Relaxed structures from a DFT study of a Ge vacancy near the interface of pseudomorphic Si0.75Ge0.25 on Si(001)

They can include metastable forms and reference structures, such as a clean host or a free molecule. Learned potentials proposed many of the starting structures, and made any amorphous part.

A periodic cell (Ge29Si210), relaxed in r2SCAN:
239
Lattice="12.174 0 0 0 12.174 0 0 0 32.9198" pbc="T T T"
Si 7.918 0.595 0.689
Si 11.566 1.851 0.698
Si 3.039 3.03 0.715
Si 6.681 4.284 0.694
Ge 10.343 5.473 0.719
Si 1.829 6.684 0.71
Si 5.471 7.922 0.705
Ge 9.122 9.132 0.716
Ge 0.63 10.307 0.694
Si 4.271 11.563 0.714
Ge 0.016 0.023 2.093
Si 3.661 1.211 2.083
Ge 7.312 2.438 2.084
Si 10.97 3.631 2.111
Si 2.408 4.851 2.063
Si 6.107 6.108 2.058
Si 9.751 7.308 2.124
Si 1.233 8.479 2.112
Si 4.859 9.736 2.084
Si 8.474 10.975 2.092
Ge 4.249 5.5 3.439
Si 7.91 6.711 3.445
Si 1.868 0.604 3.475
Si 5.473 1.79 3.461
Si 9.162 3.027 3.481
Si 0.607 4.273 3.464
Si 11.582 7.893 3.479
Si 3.047 9.136 3.468
Si 6.669 10.348 3.462
Ge 10.309 11.566 3.5
Si 3.625 7.325 4.846
Si 7.293 8.518 4.802
Si 10.975 9.708 4.833
Si 2.471 10.967 4.836
Si 6.081 12.166 4.844
Si 9.716 1.24 4.897
Ge 1.214 2.43 4.872
Ge 4.871 3.624 4.864
Ge 8.532 4.878 4.857
Si 0.013 6.077 4.861
Si 7.878 0.631 6.222
Si 10.386 5.465 6.249
Si 1.837 6.687 6.224
Ge 5.485 7.889 6.229
Ge 9.135 9.089 6.208
Ge 0.623 10.354 6.229
Si 4.262 11.605 6.222
Si 11.534 1.822 6.268
Si 3.044 3.043 6.277
Si 6.698 4.256 6.257
Si 0 0.018 7.637
Si 3.651 1.225 7.634
Si 7.273 2.432 7.602
Si 10.96 3.649 7.633
Si 2.464 4.881 7.605
Si 6.092 6.048 7.643
Si 9.726 7.254 7.614
Si 1.215 8.489 7.6
Ge 4.884 9.784 7.638
Ge 8.537 10.981 7.63
Si 1.817 0.63 8.991
Si 5.468 1.855 9.002
Si 9.097 3.015 8.954
Si 0.648 4.277 8.957
Si 4.275 5.44 9.011
Si 7.927 6.645 8.981
Ge 11.547 7.911 9.009
Ge 2.999 9.138 9.035
Si 6.723 10.357 9.036
Si 10.386 11.576 9.029
Si 1.235 2.476 10.341
Si 8.51 4.814 10.342
Ge 6.139 0.043 10.409
Si 9.749 1.24 10.352
Si 4.868 3.643 10.422
Si 0.015 6.043 10.369
Ge 3.64 7.248 10.44
Ge 7.321 8.481 10.394
Si 10.953 9.76 10.422
Si 2.374 11.006 10.389
Ge 11.483 2.149 11.737
Ge 10.436 5.15 11.735
Si 8.012 0.62 11.802
Si 3.002 3.081 11.773
Si 6.732 4.228 11.768
Si 1.752 6.679 11.807
Si 5.492 7.851 11.808
Si 9.178 9.042 11.791
Si 0.57 10.455 11.78
Ge 4.229 11.598 11.776
Si 12.15 0.173 13.138
Si 9.736 7.119 13.117
Si 1.19 8.575 13.12
Si 8.578 10.916 13.148
Si 3.676 1.29 13.154
Si 7.599 2.517 13.162
Si 2.168 4.8 13.186
Si 6.03 6.01 13.165
Ge 4.879 9.71 13.18
Si 1.847 0.628 14.509
Ge 5.619 1.88 14.502
Si 9.545 3.216 14.543
Si 0.173 4.112 14.519
Si 4.119 5.425 14.504
Si 7.886 6.646 14.519
Ge 11.522 7.911 14.504
Si 2.999 9.111 14.537
Si 6.75 10.351 14.536
Si 10.383 11.591 14.508
Ge 9.758 1.253 15.913
Ge 1.178 2.437 15.92
Si 4.869 3.681 15.9
Si 8.559 4.871 15.915
Ge 12.149 6.037 15.931
Si 3.63 7.28 15.881
Si 7.322 8.504 15.876
Si 10.945 9.772 15.897
Si 2.422 10.959 15.876
Si 6.112 12.164 15.898
Si 5.478 7.905 17.229
Si 4.256 11.566 17.236
Si 7.892 0.619 17.287
Si 3.063 3.059 17.274
Si 6.705 4.266 17.255
Si 10.308 5.502 17.345
Si 1.849 6.675 17.287
Si 9.127 9.139 17.26
Si 0.608 10.348 17.259
Si 11.571 1.791 17.363
Si 3.648 1.21 18.618
Si 7.29 2.445 18.637
Si 6.096 6.097 18.618
Si 1.215 8.517 18.622
Si 4.867 9.734 18.601
Si 8.519 10.959 18.632
Si 10.946 3.652 18.665
Si 2.448 4.863 18.653
Si 9.731 7.34 18.668
Si 0.006 12.137 18.677
Si 1.839 0.598 20.006
Si 5.467 1.825 19.994
Si 9.117 3.041 20.011
Si 0.611 4.26 20.008
Si 4.278 5.481 19.998
Si 7.901 6.712 20.007
Si 11.573 7.922 20.007
Si 3.047 9.128 19.98
Si 6.686 10.346 19.982
Si 10.338 11.548 20.014
Si 9.732 1.211 21.365
Si 1.22 2.429 21.362
Si 4.87 3.651 21.361
Si 8.514 4.876 21.362
Si 0.003 6.089 21.364
Si 3.655 7.308 21.354
Si 7.292 8.531 21.366
Si 10.955 9.735 21.378
Si 2.446 10.947 21.361
Si 6.083 12.17 21.352
Si 7.907 0.601 22.722
Si 11.564 1.822 22.72
Si 3.043 3.044 22.722
Si 6.694 4.259 22.725
Si 10.346 5.478 22.72
Si 1.83 6.698 22.72
Si 5.472 7.917 22.727
Si 9.124 9.126 22.728
Si 0.614 10.349 22.725
Si 4.265 11.561 22.724
Si 0.002 0 24.086
Si 3.653 1.216 24.081
Si 7.304 2.43 24.083
Si 10.956 3.651 24.081
Si 2.434 4.87 24.083
Si 6.083 6.086 24.084
Si 9.736 7.299 24.087
Si 1.219 8.522 24.085
Si 4.869 9.739 24.09
Si 8.52 10.954 24.089
Si 1.827 0.611 25.445
Si 5.478 1.822 25.444
Si 9.13 3.038 25.443
Si 0.607 4.262 25.443
Si 4.259 5.477 25.445
Si 7.911 6.689 25.447
Si 11.564 7.911 25.445
Si 3.042 9.132 25.448
Si 10.348 11.564 25.447
Si 6.696 10.344 25.451
Si 9.74 1.216 26.81
Si 1.218 2.437 26.807
Si 4.869 3.649 26.805
Si 8.518 4.861 26.807
Si 12.172 6.085 26.808
Si 3.651 7.303 26.805
Si 7.306 8.516 26.808
Si 10.957 9.737 26.807
Si 2.434 10.959 26.807
Si 6.085 12.171 26.809
Si 7.911 0.606 28.169
Si 11.568 1.828 28.171
Si 3.045 3.044 28.169
Si 6.692 4.254 28.169
Si 10.345 5.471 28.167
Si 1.826 6.696 28.167
Si 5.479 7.907 28.164
Si 9.131 9.129 28.169
Si 0.61 10.348 28.167
Si 4.259 11.565 28.171
Si 0.005 0 29.528
Si 3.653 1.219 29.534
Si 7.3 2.429 29.534
Si 10.957 3.651 29.538
Si 2.436 4.871 29.528
Si 6.079 6.08 29.528
Si 9.734 7.298 29.525
Si 1.221 8.522 29.529
Si 4.873 9.733 29.523
Si 8.522 10.957 29.531
Si 1.828 0.608 30.895
Si 5.476 1.825 30.902
Si 9.126 3.037 30.894
Si 0.616 4.263 30.893
Si 4.256 5.477 30.899
Si 7.904 6.692 30.884
Si 11.563 7.905 30.879
Si 3.054 9.123 30.889
Si 6.693 10.347 30.888
Si 10.353 11.57 30.887
Si 8.496 4.863 32.241
Si 0.018 6.095 32.248
Si 7.277 8.512 32.243
Si 10.954 9.733 32.224
Si 2.473 10.958 32.241
Si 9.745 1.215 32.262
Si 1.221 2.436 32.258
Si 4.858 3.651 32.266
Si 3.65 7.301 32.266
Si 6.088 12.168 32.259

A periodic cell (Ge29Si210, charge -4), relaxed in r2SCAN:
239
Lattice="12.174 0 0 0 12.174 0 0 0 32.9198" pbc="T T T"
Si 7.9 0.594 0.706
Si 11.549 1.851 0.708
Si 3.022 3.024 0.73
Si 6.662 4.28 0.707
Ge 10.329 5.471 0.73
Si 1.815 6.679 0.725
Si 5.455 7.92 0.725
Ge 9.106 9.132 0.731
Ge 0.614 10.305 0.707
Si 4.253 11.559 0.736
Ge 12.164 0.02 2.11
Si 3.632 1.203 2.109
Ge 7.283 2.435 2.108
Si 10.946 3.626 2.126
Si 2.384 4.842 2.082
Si 6.08 6.098 2.078
Si 9.726 7.302 2.141
Si 1.208 8.471 2.129
Si 4.833 9.729 2.113
Si 8.449 10.972 2.113
Si 1.837 0.595 3.503
Si 5.438 1.79 3.494
Si 9.138 3.023 3.502
Si 0.579 4.268 3.483
Ge 4.221 5.487 3.469
Si 7.885 6.7 3.46
Si 11.556 7.885 3.5
Si 3.013 9.124 3.495
Si 6.645 10.346 3.491
Ge 10.283 11.563 3.525
Si 7.267 8.503 4.817
Si 9.688 1.237 4.924
Ge 1.176 2.425 4.899
Ge 4.83 3.615 4.918
Ge 8.5 4.869 4.884
Si 12.145 6.065 4.885
Si 3.573 7.304 4.878
Si 10.946 9.698 4.856
Si 2.429 10.95 4.866
Si 6.048 12.166 4.877
Ge 5.448 7.872 6.234
Ge 9.108 9.069 6.229
Si 4.216 11.607 6.247
Si 7.851 0.633 6.257
Si 11.501 1.817 6.304
Si 2.986 3.04 6.332
Si 6.674 4.242 6.3
Si 10.352 5.45 6.286
Si 1.782 6.661 6.271
Ge 0.585 10.33 6.275
Si 9.689 7.237 7.649
Ge 4.843 9.767 7.636
Ge 8.511 10.964 7.642
Si 12.146 0.011 7.668
Si 3.596 1.215 7.676
Si 7.271 2.432 7.663
Si 10.918 3.636 7.683
Si 2.365 4.857 7.687
Si 6.041 6.042 7.661
Si 1.149 8.448 7.658
Si 5.43 1.849 9.016
Si 9.092 3.016 9.048
Si 4.217 5.429 9.022
Si 7.874 6.641 8.998
Ge 2.966 9.116 9.04
Si 6.678 10.349 9.029
Si 10.354 11.567 9.042
Si 1.762 0.639 9.061
Si 0.551 4.232 9.088
Ge 11.495 7.83 9.105
Ge 6.106 0.029 10.405
Si 9.766 1.199 10.403
Si 4.799 3.633 10.426
Si 8.459 4.856 10.389
Ge 7.281 8.495 10.401
Si 10.93 9.75 10.427
Si 2.352 10.975 10.397
Si 1.101 2.416 10.487
Si 12.049 5.956 10.548
Ge 3.593 7.232 10.459
Si 7.96 0.658 11.784
Si 2.959 3.042 11.792
Si 6.656 4.238 11.751
Si 1.725 6.614 11.842
Si 5.459 7.853 11.815
Si 9.115 9.169 11.793
Si 0.591 10.333 11.789
Ge 4.206 11.583 11.775
Ge 11.395 1.97 12.002
Ge 10.186 5.26 12.017
Si 7.629 2.575 13.106
Si 9.649 7.322 13.122
Si 1.207 8.505 13.137
Si 0.025 12.165 13.128
Si 3.687 1.272 13.161
Si 2.217 4.775 13.219
Si 6.036 6.03 13.17
Ge 4.877 9.715 13.188
Si 8.556 11.004 13.153
Si 9.923 3.429 13.973
Si 1.862 0.596 14.503
Ge 5.661 1.901 14.458
Si 0.257 4.126 14.528
Si 4.154 5.434 14.511
Si 7.877 6.71 14.533
Ge 11.514 7.925 14.514
Si 3.01 9.102 14.546
Si 6.751 10.38 14.535
Si 10.4 11.585 14.52
Ge 9.842 1.434 15.688
Si 8.71 4.839 15.703
Si 6.151 0.031 15.882
Ge 1.245 2.439 15.908
Si 4.934 3.688 15.884
Ge 0.028 6.052 15.923
Si 3.664 7.287 15.89
Si 7.32 8.543 15.889
Si 10.96 9.78 15.907
Si 2.459 10.961 15.882
Si 6.843 4.282 17.133
Si 8.011 0.689 17.163
Si 5.502 7.924 17.239
Si 4.304 11.582 17.228
Si 11.587 1.81 17.293
Si 3.126 3.06 17.255
Si 10.329 5.503 17.28
Si 1.877 6.704 17.286
Si 9.149 9.147 17.261
Si 0.632 10.365 17.257
Si 0.027 0 18.644
Si 3.692 1.223 18.61
Si 7.354 2.464 18.564
Si 10.98 3.664 18.616
Si 2.486 4.869 18.626
Si 6.167 6.078 18.554
Si 9.758 7.328 18.636
Si 1.249 8.538 18.622
Si 4.899 9.755 18.602
Si 8.563 11.017 18.569
Si 5.531 1.843 19.949
Si 6.738 10.381 19.946
Si 1.864 0.618 19.981
Si 9.157 3.054 19.973
Si 0.639 4.27 19.975
Si 4.333 5.484 19.95
Si 7.935 6.715 19.982
Si 11.595 7.927 19.985
Si 3.077 9.151 19.978
Si 10.37 11.567 19.986
Si 6.121 0.017 21.327
Si 9.759 1.226 21.341
Si 1.244 2.443 21.341
Si 4.909 3.658 21.327
Si 8.545 4.879 21.339
Si 0.032 6.094 21.341
Si 3.696 7.309 21.321
Si 7.327 8.549 21.329
Si 2.467 10.969 21.349
Si 10.977 9.745 21.352
Si 7.938 0.614 22.707
Si 11.589 1.833 22.703
Si 3.076 3.056 22.694
Si 6.723 4.268 22.706
Si 10.373 5.485 22.702
Si 1.864 6.705 22.693
Si 5.505 7.932 22.698
Si 9.15 9.135 22.71
Si 0.634 10.36 22.708
Si 4.295 11.581 22.702
Si 0.017 0.007 24.073
Si 3.673 1.228 24.066
Si 7.322 2.438 24.071
Si 10.975 3.657 24.07
Si 2.458 4.877 24.063
Si 6.107 6.097 24.063
Si 9.755 7.305 24.071
Si 1.24 8.526 24.064
Si 4.889 9.75 24.068
Si 8.539 10.96 24.074
Si 1.844 0.62 25.433
Si 5.495 1.832 25.436
Si 9.147 3.046 25.436
Si 0.629 4.269 25.431
Si 4.28 5.487 25.43
Si 7.929 6.697 25.437
Si 11.583 7.918 25.432
Si 3.06 9.141 25.432
Si 6.712 10.351 25.438
Si 10.364 11.571 25.438
Si 6.093 0.001 26.801
Si 9.748 1.219 26.804
Si 1.228 2.442 26.799
Si 4.879 3.656 26.797
Si 8.527 4.866 26.801
Si 0.008 6.089 26.799
Si 3.661 7.309 26.795
Si 7.314 8.521 26.802
Si 10.966 9.74 26.799
Si 2.443 10.963 26.797
Si 7.916 0.61 28.167
Si 11.574 1.833 28.167
Si 3.053 3.05 28.165
Si 6.699 4.259 28.168
Si 10.353 5.476 28.163
Si 1.834 6.702 28.162
Si 5.484 7.911 28.163
Si 9.137 9.133 28.167
Si 0.617 10.353 28.163
Si 4.265 11.569 28.168
Si 0.002 0.002 29.53
Si 3.65 1.221 29.534
Si 7.296 2.429 29.536
Si 10.954 3.652 29.539
Si 2.434 4.873 29.529
Si 6.077 6.081 29.531
Si 9.732 7.298 29.527
Si 1.219 8.525 29.53
Si 4.869 9.735 29.526
Si 8.518 10.957 29.535
Si 1.824 0.609 30.9
Si 5.47 1.824 30.91
Si 9.12 3.039 30.9
Si 0.611 4.264 30.898
Si 4.251 5.477 30.907
Si 7.899 6.695 30.892
Si 11.559 7.907 30.884
Si 3.048 9.125 30.897
Si 6.686 10.348 30.896
Si 10.347 11.574 30.893
Si 10.941 9.731 32.23
Si 9.729 1.214 32.272
Si 1.207 2.434 32.265
Si 4.842 3.645 32.277
Si 8.48 4.861 32.251
Si 0.007 6.092 32.255
Si 3.637 7.3 32.278
Si 7.262 8.51 32.254
Si 2.461 10.957 32.252
Si 6.073 12.165 32.272

A periodic cell (Ge29Si210, charge -3, net moment 1 μB), relaxed in r2SCAN:
239
Lattice="12.174 0 0 0 12.174 0 0 0 32.9198" pbc="T T T"
Si 7.9 0.594 0.707
Si 11.55 1.85 0.709
Si 3.023 3.023 0.73
Si 6.664 4.279 0.707
Ge 10.33 5.47 0.73
Si 1.816 6.678 0.725
Si 5.456 7.919 0.724
Ge 9.107 9.131 0.731
Ge 0.615 10.305 0.708
Si 4.255 11.558 0.735
Ge 12.165 0.019 2.11
Si 3.634 1.202 2.108
Ge 7.284 2.434 2.109
Si 10.947 3.625 2.126
Si 2.386 4.841 2.082
Si 6.082 6.098 2.078
Si 9.729 7.301 2.14
Si 1.21 8.471 2.128
Si 4.836 9.728 2.112
Si 8.451 10.971 2.113
Si 1.838 0.594 3.503
Si 5.44 1.789 3.494
Si 9.139 3.022 3.502
Si 0.581 4.266 3.483
Ge 4.223 5.486 3.47
Si 7.887 6.699 3.46
Si 11.559 7.884 3.499
Si 3.016 9.122 3.494
Si 6.646 10.345 3.491
Ge 10.285 11.561 3.525
Si 7.269 8.502 4.817
Si 9.689 1.235 4.924
Ge 1.178 2.424 4.899
Ge 4.833 3.615 4.918
Ge 8.503 4.868 4.884
Si 12.148 6.064 4.885
Si 3.576 7.304 4.878
Si 10.948 9.697 4.856
Si 2.431 10.949 4.866
Si 6.051 12.166 4.878
Ge 5.45 7.871 6.234
Ge 9.11 9.069 6.229
Si 4.218 11.605 6.247
Si 7.853 0.632 6.258
Si 11.503 1.816 6.304
Si 2.988 3.039 6.332
Si 6.676 4.242 6.299
Si 10.354 5.449 6.285
Si 1.784 6.66 6.27
Ge 0.587 10.329 6.275
Si 9.692 7.237 7.648
Ge 4.845 9.766 7.636
Ge 8.513 10.963 7.642
Si 12.148 0.009 7.667
Si 3.598 1.214 7.676
Si 7.272 2.432 7.664
Si 10.919 3.635 7.682
Si 2.367 4.856 7.687
Si 6.043 6.042 7.66
Si 1.151 8.447 7.658
Si 5.431 1.849 9.016
Si 9.094 3.015 9.048
Si 4.219 5.429 9.023
Si 7.876 6.641 8.998
Ge 2.968 9.115 9.04
Si 6.68 10.348 9.028
Si 10.355 11.566 9.042
Si 1.764 0.638 9.061
Si 0.553 4.231 9.088
Ge 11.497 7.829 9.104
Ge 6.107 0.028 10.405
Si 9.768 1.199 10.403
Si 4.8 3.632 10.426
Si 8.461 4.856 10.389
Ge 7.283 8.495 10.4
Si 10.931 9.749 10.427
Si 2.353 10.974 10.397
Si 1.102 2.415 10.486
Si 12.05 5.956 10.548
Ge 3.594 7.232 10.458
Si 7.961 0.657 11.783
Si 2.96 3.042 11.791
Si 6.657 4.238 11.751
Si 1.726 6.614 11.841
Si 5.46 7.853 11.814
Si 9.116 9.169 11.793
Si 0.591 10.333 11.789
Ge 4.207 11.583 11.775
Ge 11.397 1.971 12.001
Ge 10.187 5.259 12.017
Si 7.63 2.575 13.106
Si 9.648 7.322 13.122
Si 1.207 8.505 13.137
Si 0.025 12.166 13.128
Si 3.687 1.272 13.161
Si 2.216 4.774 13.219
Si 6.035 6.031 13.17
Ge 4.877 9.715 13.188
Si 8.556 11.004 13.153
Si 9.922 3.43 13.974
Si 1.862 0.596 14.503
Ge 5.661 1.902 14.458
Si 0.254 4.127 14.528
Si 4.153 5.434 14.511
Si 7.875 6.71 14.534
Ge 11.514 7.925 14.514
Si 3.01 9.102 14.546
Si 6.75 10.381 14.534
Si 10.4 11.586 14.52
Ge 9.841 1.435 15.689
Si 8.709 4.84 15.703
Si 6.151 0.032 15.882
Ge 1.243 2.439 15.907
Si 4.933 3.688 15.884
Ge 0.026 6.052 15.924
Si 3.662 7.288 15.89
Si 7.319 8.544 15.89
Si 10.959 9.781 15.906
Si 2.458 10.961 15.882
Si 6.841 4.282 17.133
Si 8.009 0.69 17.164
Si 5.5 7.925 17.239
Si 4.302 11.582 17.228
Si 11.585 1.81 17.293
Si 3.123 3.061 17.254
Si 10.328 5.504 17.28
Si 1.875 6.704 17.286
Si 9.148 9.148 17.261
Si 0.63 10.366 17.257
Si 0.025 0 18.644
Si 3.691 1.224 18.61
Si 7.351 2.465 18.564
Si 10.978 3.664 18.617
Si 2.484 4.87 18.626
Si 6.165 6.079 18.554
Si 9.756 7.329 18.637
Si 1.247 8.539 18.622
Si 4.896 9.756 18.603
Si 8.561 11.017 18.57
Si 5.529 1.844 19.95
Si 4.331 5.484 19.95
Si 6.735 10.382 19.946
Si 1.862 0.618 19.981
Si 9.154 3.055 19.974
Si 0.637 4.27 19.975
Si 7.932 6.716 19.983
Si 11.593 7.928 19.985
Si 3.074 9.152 19.978
Si 10.367 11.568 19.987
Si 6.119 0.018 21.327
Si 9.757 1.227 21.342
Si 1.242 2.444 21.341
Si 4.907 3.659 21.328
Si 8.543 4.88 21.339
Si 0.03 6.096 21.341
Si 3.695 7.31 21.321
Si 7.325 8.55 21.33
Si 2.465 10.97 21.35
Si 10.976 9.746 21.352
Si 7.935 0.614 22.707
Si 11.586 1.834 22.703
Si 3.073 3.056 22.695
Si 6.721 4.268 22.706
Si 10.371 5.486 22.702
Si 1.862 6.705 22.693
Si 5.503 7.933 22.699
Si 9.148 9.136 22.709
Si 0.631 10.36 22.708
Si 4.293 11.582 22.702
Si 0.015 0.009 24.073
Si 3.672 1.229 24.066
Si 7.321 2.439 24.071
Si 10.973 3.658 24.07
Si 2.457 4.878 24.063
Si 6.105 6.098 24.063
Si 9.754 7.306 24.071
Si 1.239 8.527 24.064
Si 4.888 9.751 24.068
Si 8.537 10.961 24.074
Si 1.842 0.62 25.433
Si 5.493 1.832 25.436
Si 9.146 3.046 25.436
Si 0.627 4.269 25.431
Si 4.278 5.487 25.43
Si 7.928 6.697 25.436
Si 11.582 7.917 25.431
Si 3.059 9.141 25.432
Si 6.71 10.352 25.438
Si 10.362 11.571 25.439
Si 6.092 0.002 26.802
Si 9.747 1.22 26.805
Si 1.227 2.443 26.8
Si 4.878 3.657 26.797
Si 8.526 4.867 26.802
Si 0.008 6.09 26.799
Si 3.66 7.31 26.795
Si 7.314 8.521 26.801
Si 10.966 9.74 26.799
Si 2.442 10.964 26.797
Si 7.915 0.61 28.167
Si 11.573 1.833 28.168
Si 3.052 3.05 28.165
Si 6.698 4.258 28.168
Si 10.352 5.476 28.164
Si 1.833 6.702 28.162
Si 5.484 7.911 28.162
Si 9.137 9.133 28.167
Si 0.616 10.352 28.163
Si 4.264 11.569 28.168
Si 0.002 0.002 29.53
Si 3.65 1.221 29.534
Si 7.296 2.429 29.536
Si 10.954 3.652 29.539
Si 2.435 4.874 29.529
Si 6.077 6.081 29.531
Si 9.732 7.298 29.527
Si 1.219 8.525 29.53
Si 4.87 9.735 29.525
Si 8.519 10.957 29.534
Si 1.824 0.609 30.9
Si 5.47 1.824 30.91
Si 9.12 3.038 30.9
Si 0.612 4.263 30.897
Si 4.252 5.477 30.907
Si 7.899 6.694 30.891
Si 11.56 7.907 30.884
Si 3.049 9.124 30.896
Si 6.687 10.347 30.896
Si 10.347 11.573 30.893
Si 10.942 9.732 32.231
Si 9.729 1.214 32.272
Si 1.208 2.433 32.266
Si 4.843 3.646 32.277
Si 8.482 4.861 32.251
Si 0.008 6.093 32.256
Si 3.638 7.3 32.278
Si 7.264 8.51 32.255
Si 2.461 10.956 32.252
Si 6.074 12.165 32.272

A periodic cell (Ge29Si210, charge -3, net moment 1 μB), relaxed in r2SCAN:
239
Lattice="12.174 0 0 0 12.174 0 0 0 32.9198" pbc="T T T"
Si 7.915 0.601 0.705
Si 11.564 1.855 0.709
Si 3.038 3.031 0.73
Si 6.68 4.29 0.71
Ge 10.344 5.476 0.731
Si 1.83 6.684 0.727
Si 5.47 7.927 0.726
Ge 9.122 9.136 0.729
Ge 0.629 10.309 0.708
Si 4.27 11.566 0.735
Ge 0.013 0.026 2.11
Si 3.658 1.214 2.108
Ge 7.31 2.445 2.106
Si 10.969 3.634 2.126
Si 2.409 4.85 2.085
Si 6.107 6.112 2.082
Si 9.751 7.311 2.141
Si 1.23 8.48 2.13
Si 4.858 9.739 2.114
Si 8.476 10.98 2.109
Si 1.862 0.607 3.499
Si 5.469 1.8 3.491
Si 9.165 3.032 3.502
Si 0.603 4.276 3.485
Ge 4.251 5.497 3.47
Si 7.914 6.716 3.468
Si 11.58 7.895 3.502
Si 3.038 9.136 3.495
Si 6.676 10.354 3.488
Ge 10.308 11.569 3.525
Si 7.306 8.524 4.83
Si 6.094 0.004 4.869
Si 9.725 1.247 4.923
Ge 1.207 2.435 4.899
Ge 4.871 3.626 4.916
Ge 8.537 4.881 4.884
Si 0.002 6.077 4.886
Si 3.61 7.319 4.875
Si 10.974 9.709 4.862
Si 2.458 10.968 4.863
Ge 5.486 7.883 6.237
Si 4.261 11.617 6.227
Si 7.895 0.646 6.259
Si 11.534 1.831 6.309
Si 3.025 3.052 6.322
Si 6.716 4.252 6.302
Si 10.385 5.464 6.29
Si 1.818 6.679 6.261
Ge 9.145 9.094 6.255
Ge 0.611 10.355 6.275
Si 3.655 1.223 7.649
Si 1.186 8.473 7.642
Ge 4.883 9.788 7.627
Si 0 0.031 7.683
Si 7.331 2.444 7.666
Si 10.96 3.653 7.688
Si 2.407 4.874 7.669
Si 6.09 6.054 7.663
Si 9.724 7.249 7.661
Ge 8.566 11.005 7.675
Si 1.832 0.641 9.026
Si 5.486 1.856 8.996
Si 4.257 5.444 9.006
Si 7.917 6.636 9.023
Ge 3.003 9.137 9.025
Si 6.716 10.364 9.026
Si 9.142 3.041 9.071
Si 0.603 4.257 9.073
Ge 11.542 7.857 9.091
Si 10.395 11.636 9.113
Ge 6.145 0.042 10.402
Si 1.21 2.425 10.426
Si 4.87 3.645 10.392
Si 8.544 4.868 10.437
Ge 3.634 7.255 10.432
Ge 7.313 8.507 10.394
Si 10.954 9.763 10.432
Si 2.381 10.985 10.39
Si 9.848 1.301 10.508
Si 12.09 5.985 10.526
Si 3.045 3.051 11.746
Si 6.691 4.263 11.744
Si 7.989 0.667 11.802
Si 1.776 6.636 11.806
Si 5.487 7.868 11.8
Si 9.137 9.156 11.797
Si 0.609 10.347 11.788
Ge 4.234 11.587 11.768
Ge 11.616 2.097 12.05
Ge 10.317 5.208 12.063
Si 0.024 0.005 13.127
Si 3.624 1.251 13.148
Si 7.389 2.505 13.139
Si 9.682 7.292 13.106
Si 1.222 8.507 13.123
Si 2.374 4.812 13.159
Si 6.075 6.053 13.159
Ge 4.879 9.713 13.182
Si 8.544 10.988 13.152
Si 9.297 3.252 14.317
Si 0.402 4.075 14.253
Si 1.837 0.557 14.511
Ge 5.512 1.85 14.501
Si 4.221 5.456 14.502
Si 7.892 6.721 14.52
Ge 11.523 7.922 14.494
Si 3.011 9.094 14.539
Si 6.737 10.371 14.537
Si 10.382 11.582 14.499
Ge 9.741 1.335 15.78
Ge 1.204 2.445 15.834
Si 8.522 4.875 15.84
Ge 12.165 5.949 15.785
Si 4.869 3.681 15.9
Si 3.642 7.275 15.884
Si 7.299 8.534 15.891
Si 10.944 9.774 15.893
Si 2.442 10.933 15.888
Si 6.097 12.171 15.901
Si 7.924 0.637 17.226
Si 3.052 3.051 17.246
Si 6.709 4.279 17.232
Si 10.322 5.466 17.237
Si 1.811 6.657 17.223
Si 5.469 7.916 17.244
Si 4.262 11.557 17.25
Si 11.559 1.832 17.257
Si 9.129 9.137 17.253
Si 0.604 10.352 17.251
Si 12.167 0.005 18.613
Si 3.651 1.219 18.604
Si 7.302 2.447 18.601
Si 10.946 3.654 18.613
Si 2.434 4.865 18.615
Si 6.09 6.092 18.608
Si 9.743 7.3 18.603
Si 1.211 8.5 18.587
Si 4.865 9.736 18.616
Si 8.522 10.976 18.6
Si 1.823 0.613 19.972
Si 5.479 1.828 19.968
Si 9.125 3.044 19.978
Si 0.602 4.262 19.975
Si 4.262 5.482 19.973
Si 7.916 6.701 19.973
Si 11.565 7.91 19.97
Si 3.032 9.123 19.967
Si 6.698 10.354 19.97
Si 10.345 11.565 19.977
Si 6.086 0.002 21.337
Si 9.734 1.217 21.342
Si 1.214 2.437 21.34
Si 4.869 3.653 21.336
Si 8.519 4.872 21.34
Si 0 6.088 21.341
Si 3.65 7.305 21.34
Si 7.306 8.527 21.338
Si 10.955 9.736 21.338
Si 2.43 10.955 21.332
Si 7.911 0.606 22.707
Si 11.562 1.827 22.705
Si 3.042 3.046 22.702
Si 6.694 4.262 22.704
Si 10.347 5.479 22.705
Si 1.825 6.698 22.706
Si 5.478 7.917 22.701
Si 9.131 9.13 22.706
Si 0.606 10.35 22.703
Si 4.257 11.565 22.698
Si 12.171 0.001 24.07
Si 3.649 1.218 24.066
Si 7.302 2.434 24.069
Si 10.955 3.653 24.071
Si 2.434 4.871 24.069
Si 6.085 6.089 24.068
Si 9.738 7.303 24.071
Si 1.215 8.524 24.07
Si 4.868 9.742 24.066
Si 8.521 10.956 24.073
Si 1.824 0.612 25.434
Si 5.476 1.825 25.433
Si 9.128 3.042 25.436
Si 0.608 4.263 25.436
Si 4.26 5.48 25.433
Si 7.912 6.694 25.436
Si 11.564 7.915 25.437
Si 3.043 9.134 25.433
Si 6.694 10.347 25.435
Si 10.347 11.567 25.439
Si 6.084 -0.001 26.8
Si 9.738 1.219 26.805
Si 1.217 2.438 26.802
Si 4.868 3.651 26.797
Si 8.518 4.866 26.802
Si 12.172 6.088 26.803
Si 3.651 7.306 26.797
Si 7.305 8.52 26.8
Si 10.956 9.74 26.803
Si 2.434 10.96 26.799
Si 7.909 0.609 28.166
Si 11.566 1.831 28.169
Si 3.045 3.046 28.166
Si 6.691 4.257 28.167
Si 10.345 5.475 28.166
Si 1.827 6.7 28.165
Si 5.478 7.91 28.162
Si 9.129 9.133 28.168
Si 0.611 10.351 28.165
Si 4.258 11.568 28.168
Si 0.005 0.003 29.531
Si 3.652 1.222 29.536
Si 7.298 2.431 29.536
Si 10.955 3.654 29.54
Si 2.437 4.874 29.53
Si 6.078 6.083 29.53
Si 9.733 7.301 29.528
Si 1.221 8.526 29.532
Si 4.871 9.736 29.525
Si 8.52 10.96 29.534
Si 1.829 0.61 30.902
Si 5.475 1.828 30.911
Si 9.124 3.041 30.9
Si 0.616 4.265 30.899
Si 4.256 5.48 30.907
Si 7.902 6.697 30.891
Si 11.564 7.908 30.885
Si 3.053 9.127 30.898
Si 6.691 10.35 30.896
Si 10.351 11.574 30.893
Si 10.954 9.736 32.231
Si 9.742 1.219 32.271
Si 1.22 2.438 32.267
Si 4.857 3.654 32.279
Si 8.494 4.867 32.251
Si 0.02 6.098 32.258
Si 3.65 7.305 32.28
Si 7.275 8.516 32.255
Si 2.474 10.961 32.254
Si 6.086 12.171 32.272
